Relaxed structures from a DFT study of CH3F adsorbed on Co/Si-terminated CoSi(100)

They can include metastable forms and reference structures, such as a clean host or a free molecule. Learned potentials proposed many of the starting structures, and made any amorphous part.

A slab (CCo48FH3Si48), relaxed in rev-vdW-DF2 with the first 48 atoms held:
101
Lattice="12.4992 0 0 -3.1248 9.3744 0 0 0 25" pbc="T T F"
Co 0 2.219 6
Co 6.25 2.219 6
Co 3.125 5.344 6
Co 9.374 5.344 6
Co 0 8.469 6
Co 6.25 8.469 6
Si 0.983 0 6.055
Si 7.232 0 6.055
Si 4.107 3.125 6.055
Si 10.357 3.125 6.055
Si 0.983 6.25 6.055
Si 7.232 6.25 6.055
Si 4.687 0.58 6.874
Si 10.937 0.58 6.874
Co 2.468 1.562 6.929
Co 8.718 1.562 6.929
Si 1.562 3.704 6.874
Si 7.812 3.704 6.874
Co -0.657 4.687 6.929
Co 5.593 4.687 6.929
Si -1.562 6.829 6.874
Si 4.687 6.829 6.874
Co 2.468 7.812 6.929
Co 8.718 7.812 6.929
Co 4.687 2.468 8.21
Co 10.937 2.468 8.21
Co 1.562 5.593 8.21
Co 7.812 5.593 8.21
Co -1.562 8.718 8.21
Co 4.687 8.718 8.21
Si 0.58 1.562 8.264
Si 6.829 1.562 8.264
Si 3.704 4.687 8.264
Si 9.954 4.687 8.264
Si 0.58 7.812 8.264
Si 6.829 7.812 8.264
Co 5.344 0 9.139
Co 11.594 0 9.139
Si 3.125 0.983 9.084
Si 9.374 0.983 9.084
Co 2.219 3.125 9.139
Co 8.469 3.125 9.139
Si 0 4.107 9.084
Si 6.25 4.107 9.084
Co -0.906 6.25 9.139
Co 5.344 6.25 9.139
Si 3.125 7.232 9.084
Si 9.374 7.232 9.084
Co 0.016 2.215 10.424
Co 6.264 2.216 10.428
Co 3.136 5.342 10.426
Co 9.384 5.337 10.427
Co 0.013 8.465 10.426
Co 6.262 8.473 10.427
Si 7.234 0.001 10.495
Si 4.108 3.122 10.49
Si 10.361 3.121 10.486
Si 0.983 6.248 10.493
Si 7.232 6.248 10.489
Si -2.139 9.372 10.492
Si 4.694 0.569 11.305
Si 10.953 0.57 11.299
Co 2.487 1.536 11.312
Co 8.734 1.548 11.329
Si 1.57 3.694 11.304
Si 7.823 3.691 11.322
Co -0.637 4.659 11.307
Co 5.606 4.665 11.304
Si -1.557 6.817 11.302
Si 4.691 6.823 11.304
Co 2.485 7.787 11.314
Co 8.734 7.783 11.31
Co 4.735 2.491 12.61
Co 10.991 2.487 12.603
Co 1.606 5.614 12.612
Co 7.851 5.613 12.608
Co -1.516 8.735 12.609
Co 4.732 8.74 12.613
Si 0.614 1.544 12.842
Si 6.854 1.541 12.832
Si 3.731 4.675 12.837
Si 9.973 4.657 12.803
Si 0.605 7.789 12.841
Si 6.861 7.79 12.841
Co 2.216 3.073 13.408
Co -0.922 6.189 13.407
Co 5.333 6.204 13.41
Co 2.209 9.323 13.413
Co 8.472 9.32 13.403
Si 3.222 0.948 13.477
Si 9.489 0.924 13.458
Co 8.463 3.051 13.469
Si 0.097 4.068 13.475
Si 6.321 4.083 13.454
Si 3.22 7.197 13.48
Si 9.47 7.192 13.472
F 8.663 3.2 15.722
H 9.951 4.748 16.075
H 8.192 5.162 16.058
C 8.945 4.431 16.379
H 8.89 4.234 17.456

A slab (CCo48FH3Si48), relaxed in rev-vdW-DF2 with the first 48 atoms held:
101
Lattice="12.4992 0 0 -3.1248 9.3744 0 0 0 25" pbc="T T F"
Co 0 2.219 6
Co 6.25 2.219 6
Co 3.125 5.344 6
Co 9.374 5.344 6
Co 0 8.469 6
Co 6.25 8.469 6
Si 0.983 0 6.055
Si 7.232 0 6.055
Si 4.107 3.125 6.055
Si 10.357 3.125 6.055
Si 0.983 6.25 6.055
Si 7.232 6.25 6.055
Si 4.687 0.58 6.874
Si 10.937 0.58 6.874
Co 2.468 1.562 6.929
Co 8.718 1.562 6.929
Si 1.562 3.704 6.874
Si 7.812 3.704 6.874
Co -0.657 4.687 6.929
Co 5.593 4.687 6.929
Si -1.562 6.829 6.874
Si 4.687 6.829 6.874
Co 2.468 7.812 6.929
Co 8.718 7.812 6.929
Co 4.687 2.468 8.21
Co 10.937 2.468 8.21
Co 1.562 5.593 8.21
Co 7.812 5.593 8.21
Co -1.562 8.718 8.21
Co 4.687 8.718 8.21
Si 0.58 1.562 8.264
Si 6.829 1.562 8.264
Si 3.704 4.687 8.264
Si 9.954 4.687 8.264
Si 0.58 7.812 8.264
Si 6.829 7.812 8.264
Co 5.344 0 9.139
Co 11.594 0 9.139
Si 3.125 0.983 9.084
Si 9.374 0.983 9.084
Co 2.219 3.125 9.139
Co 8.469 3.125 9.139
Si 0 4.107 9.084
Si 6.25 4.107 9.084
Co -0.906 6.25 9.139
Co 5.344 6.25 9.139
Si 3.125 7.232 9.084
Si 9.374 7.232 9.084
Co 0.013 2.215 10.426
Co 6.262 2.223 10.427
Co 3.139 5.341 10.428
Co 9.39 5.34 10.424
Co 0.011 8.467 10.426
Co 6.26 8.462 10.427
Si 4.109 3.126 10.495
Si 10.36 3.122 10.492
Si 0.983 6.247 10.49
Si 7.236 6.246 10.486
Si -2.142 9.373 10.493
Si 4.107 9.372 10.489
Si 4.691 0.574 11.304
Si 10.942 0.567 11.302
Co 2.484 1.538 11.314
Co 8.734 1.534 11.31
Si 1.569 3.694 11.305
Si 7.828 3.694 11.299
Co -0.637 4.661 11.312
Co 5.609 4.673 11.329
Si -1.555 6.819 11.304
Si 4.698 6.816 11.322
Co 2.481 7.789 11.304
Co 8.737 7.783 11.308
Co 4.732 2.491 12.613
Co 10.983 2.485 12.609
Co 1.61 5.616 12.61
Co 7.866 5.612 12.603
Co -1.519 8.739 12.612
Co 4.726 8.738 12.608
Si 0.605 1.539 12.841
Si 6.861 1.54 12.841
Si 3.728 4.665 12.832
Si 9.988 4.668 12.842
Si 0.606 7.799 12.837
Si 6.848 7.782 12.804
Co 2.208 3.073 13.413
Co 8.472 3.07 13.403
Co -0.91 6.198 13.408
Co 2.208 9.329 13.41
Co 8.453 9.314 13.407
Si 3.22 0.948 13.48
Si 9.47 0.942 13.472
Si 6.364 4.048 13.458
Si 0.097 4.072 13.477
Co 5.338 6.176 13.469
Si 3.196 7.208 13.454
Si 9.471 7.193 13.475
F 5.521 6.318 15.724
H 6.86 7.821 16.082
H 5.116 8.294 16.059
C 5.843 7.538 16.382
H 5.776 7.344 17.459

A slab (CCo48FH3Si48), relaxed in rev-vdW-DF2 with the first 48 atoms held:
101
Lattice="12.4992 0 0 -3.1248 9.3744 0 0 0 25" pbc="T T F"
Co 0 2.219 6
Co 6.25 2.219 6
Co 3.125 5.344 6
Co 9.374 5.344 6
Co 0 8.469 6
Co 6.25 8.469 6
Si 0.983 0 6.055
Si 7.232 0 6.055
Si 4.107 3.125 6.055
Si 10.357 3.125 6.055
Si 0.983 6.25 6.055
Si 7.232 6.25 6.055
Si 4.687 0.58 6.874
Si 10.937 0.58 6.874
Co 2.468 1.562 6.929
Co 8.718 1.562 6.929
Si 1.562 3.704 6.874
Si 7.812 3.704 6.874
Co -0.657 4.687 6.929
Co 5.593 4.687 6.929
Si -1.562 6.829 6.874
Si 4.687 6.829 6.874
Co 2.468 7.812 6.929
Co 8.718 7.812 6.929
Co 4.687 2.468 8.21
Co 10.937 2.468 8.21
Co 1.562 5.593 8.21
Co 7.812 5.593 8.21
Co -1.562 8.718 8.21
Co 4.687 8.718 8.21
Si 0.58 1.562 8.264
Si 6.829 1.562 8.264
Si 3.704 4.687 8.264
Si 9.954 4.687 8.264
Si 0.58 7.812 8.264
Si 6.829 7.812 8.264
Co 5.344 0 9.139
Co 11.594 0 9.139
Si 3.125 0.983 9.084
Si 9.374 0.983 9.084
Co 2.219 3.125 9.139
Co 8.469 3.125 9.139
Si 0 4.107 9.084
Si 6.25 4.107 9.084
Co -0.906 6.25 9.139
Co 5.344 6.25 9.139
Si 3.125 7.232 9.084
Si 9.374 7.232 9.084
Co 0.01 2.212 10.427
Co 6.261 2.217 10.426
Co 3.137 5.34 10.426
Co 9.387 5.348 10.427
Co 0.016 8.464 10.424
Co 6.264 8.466 10.428
Si 4.108 3.123 10.493
Si 10.357 3.123 10.489
Si 0.985 6.247 10.492
Si 7.234 6.251 10.495
Si -2.138 9.371 10.486
Si 4.108 9.372 10.49
Si 4.695 0.57 11.304
Si 10.948 0.566 11.322
Co 2.488 1.534 11.308
Co 8.731 1.54 11.304
Si 1.568 3.692 11.302
Si 7.816 3.698 11.304
Co -0.64 4.658 11.31
Co 5.609 4.662 11.314
Si -1.546 6.819 11.299
Si 4.694 6.818 11.305
Co 2.487 7.786 11.312
Co 8.734 7.798 11.329
Co 4.731 2.489 12.612
Co 10.976 2.488 12.608
Co 1.609 5.61 12.609
Co 7.857 5.615 12.613
Co -1.508 8.736 12.603
Co 4.735 8.741 12.61
Si 0.599 1.532 12.804
Si 6.856 1.55 12.837
Si 3.73 4.664 12.841
Si 9.986 4.665 12.841
Si 0.614 7.793 12.842
Si 6.854 7.79 12.832
Co 2.203 3.064 13.407
Co 8.458 3.079 13.41
Co -0.902 6.195 13.403
Co 5.333 6.198 13.413
Co 2.215 9.323 13.408
Si 3.222 0.943 13.475
Si 9.446 0.958 13.455
Si 0.095 4.067 13.472
Si 6.345 4.072 13.48
Si 3.222 7.197 13.477
Si 9.489 7.173 13.457
Co 8.463 9.3 13.469
F 11.784 0.066 15.723
H 0.591 1.597 16.084
H 11.337 2.033 16.058
C -0.421 1.292 16.383
H 12.014 1.096 17.459

A slab (CCo48FH3Si48), relaxed in rev-vdW-DF2 with the first 48 atoms held:
101
Lattice="12.4992 0 0 -3.1248 9.3744 0 0 0 25" pbc="T T F"
Co 0 2.219 6
Co 6.25 2.219 6
Co 3.125 5.344 6
Co 9.374 5.344 6
Co 0 8.469 6
Co 6.25 8.469 6
Si 0.983 0 6.055
Si 7.232 0 6.055
Si 4.107 3.125 6.055
Si 10.357 3.125 6.055
Si 0.983 6.25 6.055
Si 7.232 6.25 6.055
Si 4.687 0.58 6.874
Si 10.937 0.58 6.874
Co 2.468 1.562 6.929
Co 8.718 1.562 6.929
Si 1.562 3.704 6.874
Si 7.812 3.704 6.874
Co -0.657 4.687 6.929
Co 5.593 4.687 6.929
Si -1.562 6.829 6.874
Si 4.687 6.829 6.874
Co 2.468 7.812 6.929
Co 8.718 7.812 6.929
Co 4.687 2.468 8.21
Co 10.937 2.468 8.21
Co 1.562 5.593 8.21
Co 7.812 5.593 8.21
Co -1.562 8.718 8.21
Co 4.687 8.718 8.21
Si 0.58 1.562 8.264
Si 6.829 1.562 8.264
Si 3.704 4.687 8.264
Si 9.954 4.687 8.264
Si 0.58 7.812 8.264
Si 6.829 7.812 8.264
Co 5.344 0 9.139
Co 11.594 0 9.139
Si 3.125 0.983 9.084
Si 9.374 0.983 9.084
Co 2.219 3.125 9.139
Co 8.469 3.125 9.139
Si 0 4.107 9.084
Si 6.25 4.107 9.084
Co -0.906 6.25 9.139
Co 5.344 6.25 9.139
Si 3.125 7.232 9.084
Si 9.374 7.232 9.084
Co 0.01 2.212 10.427
Co 6.261 2.217 10.425
Co 3.137 5.34 10.426
Co 9.387 5.348 10.427
Co 0.016 8.464 10.424
Co 6.264 8.466 10.429
Si 4.108 3.124 10.493
Si 10.357 3.123 10.489
Si 0.985 6.247 10.493
Si 7.234 6.251 10.495
Si -2.138 9.371 10.486
Si 4.108 9.372 10.49
Si 4.695 0.57 11.303
Si 10.948 0.566 11.322
Co 2.488 1.534 11.307
Co 8.731 1.54 11.304
Si 1.568 3.692 11.302
Si 7.816 3.698 11.304
Co -0.64 4.658 11.31
Co 5.609 4.663 11.314
Si -1.546 6.819 11.299
Si 4.693 6.819 11.305
Co 2.487 7.785 11.313
Co 8.734 7.798 11.329
Co 4.732 2.49 12.611
Co 10.977 2.489 12.608
Co 1.608 5.609 12.61
Co 7.856 5.616 12.613
Co -1.508 8.736 12.602
Co 4.735 8.742 12.611
Si 0.599 1.532 12.802
Si 6.856 1.55 12.836
Si 3.73 4.665 12.842
Si 9.986 4.665 12.841
Si 0.615 7.793 12.843
Si 6.853 7.791 12.832
Co 2.203 3.064 13.407
Co 8.458 3.079 13.41
Co -0.902 6.194 13.403
Co 5.333 6.199 13.413
Co 2.216 9.323 13.408
Si 3.224 0.944 13.471
Si 9.448 0.959 13.456
Si 0.095 4.065 13.476
Si 6.344 4.073 13.479
Si 3.221 7.198 13.478
Si 9.489 7.172 13.456
Co 8.464 9.3 13.468
F 11.72 0.139 15.721
H 0.737 1.469 16.061
H -1.941 9.093 16.111
C 0.432 0.468 16.392
H 0.215 0.445 17.466

A slab (CCo48FH3Si48), relaxed in rev-vdW-DF2 with the first 48 atoms held:
101
Lattice="12.4992 0 0 -3.1248 9.3744 0 0 0 25" pbc="T T F"
Co 0 2.219 6
Co 6.25 2.219 6
Co 3.125 5.344 6
Co 9.374 5.344 6
Co 0 8.469 6
Co 6.25 8.469 6
Si 0.983 0 6.055
Si 7.232 0 6.055
Si 4.107 3.125 6.055
Si 10.357 3.125 6.055
Si 0.983 6.25 6.055
Si 7.232 6.25 6.055
Si 4.687 0.58 6.874
Si 10.937 0.58 6.874
Co 2.468 1.562 6.929
Co 8.718 1.562 6.929
Si 1.562 3.704 6.874
Si 7.812 3.704 6.874
Co -0.657 4.687 6.929
Co 5.593 4.687 6.929
Si -1.562 6.829 6.874
Si 4.687 6.829 6.874
Co 2.468 7.812 6.929
Co 8.718 7.812 6.929
Co 4.687 2.468 8.21
Co 10.937 2.468 8.21
Co 1.562 5.593 8.21
Co 7.812 5.593 8.21
Co -1.562 8.718 8.21
Co 4.687 8.718 8.21
Si 0.58 1.562 8.264
Si 6.829 1.562 8.264
Si 3.704 4.687 8.264
Si 9.954 4.687 8.264
Si 0.58 7.812 8.264
Si 6.829 7.812 8.264
Co 5.344 0 9.139
Co 11.594 0 9.139
Si 3.125 0.983 9.084
Si 9.374 0.983 9.084
Co 2.219 3.125 9.139
Co 8.469 3.125 9.139
Si 0 4.107 9.084
Si 6.25 4.107 9.084
Co -0.906 6.25 9.139
Co 5.344 6.25 9.139
Si 3.125 7.232 9.084
Si 9.374 7.232 9.084
Co 0.013 2.223 10.427
Co 6.262 2.215 10.426
Co 3.141 5.34 10.423
Co 9.389 5.341 10.429
Co 0.011 8.462 10.427
Co 6.26 8.467 10.425
Si 4.11 3.122 10.493
Si 10.358 3.126 10.494
Si 0.986 6.248 10.487
Si 7.233 6.247 10.49
Si -2.142 9.372 10.489
Si 4.108 9.373 10.493
Si 4.693 0.567 11.303
Si 10.94 0.574 11.304
Co 2.485 1.533 11.31
Co 8.734 1.537 11.314
Si 1.579 3.694 11.298
Si 7.818 3.693 11.305
Co -0.641 4.673 11.328
Co 5.612 4.66 11.313
Si -1.55 6.816 11.322
Si 4.695 6.819 11.303
Co 2.487 7.784 11.308
Co 8.73 7.79 11.304
Co 4.734 2.485 12.61
Co 10.981 2.49 12.613
Co 1.617 5.612 12.601
Co 7.858 5.616 12.61
Co -1.522 8.739 12.607
Co 4.731 8.738 12.611
Si 0.612 1.54 12.839
Si 6.856 1.54 12.842
Si 3.739 4.668 12.843
Si 9.978 4.666 12.829
Si 0.601 7.783 12.816
Si 6.855 7.8 12.836
Co 2.223 3.068 13.402
Co 8.459 3.074 13.412
Co 5.34 6.198 13.407
Co 2.205 9.314 13.407
Co 8.457 9.33 13.41
Si 3.22 0.939 13.474
Si 9.468 0.949 13.482
Si 0.116 4.048 13.454
Si 6.347 4.072 13.479
Co -0.913 6.174 13.467
Si 3.222 7.192 13.473
Si 9.446 7.211 13.453
F -0.681 6.409 15.702
H 9.931 5.957 16.346
H -1.368 4.606 16.377
C -1.532 5.673 16.572
H -1.254 5.945 17.597
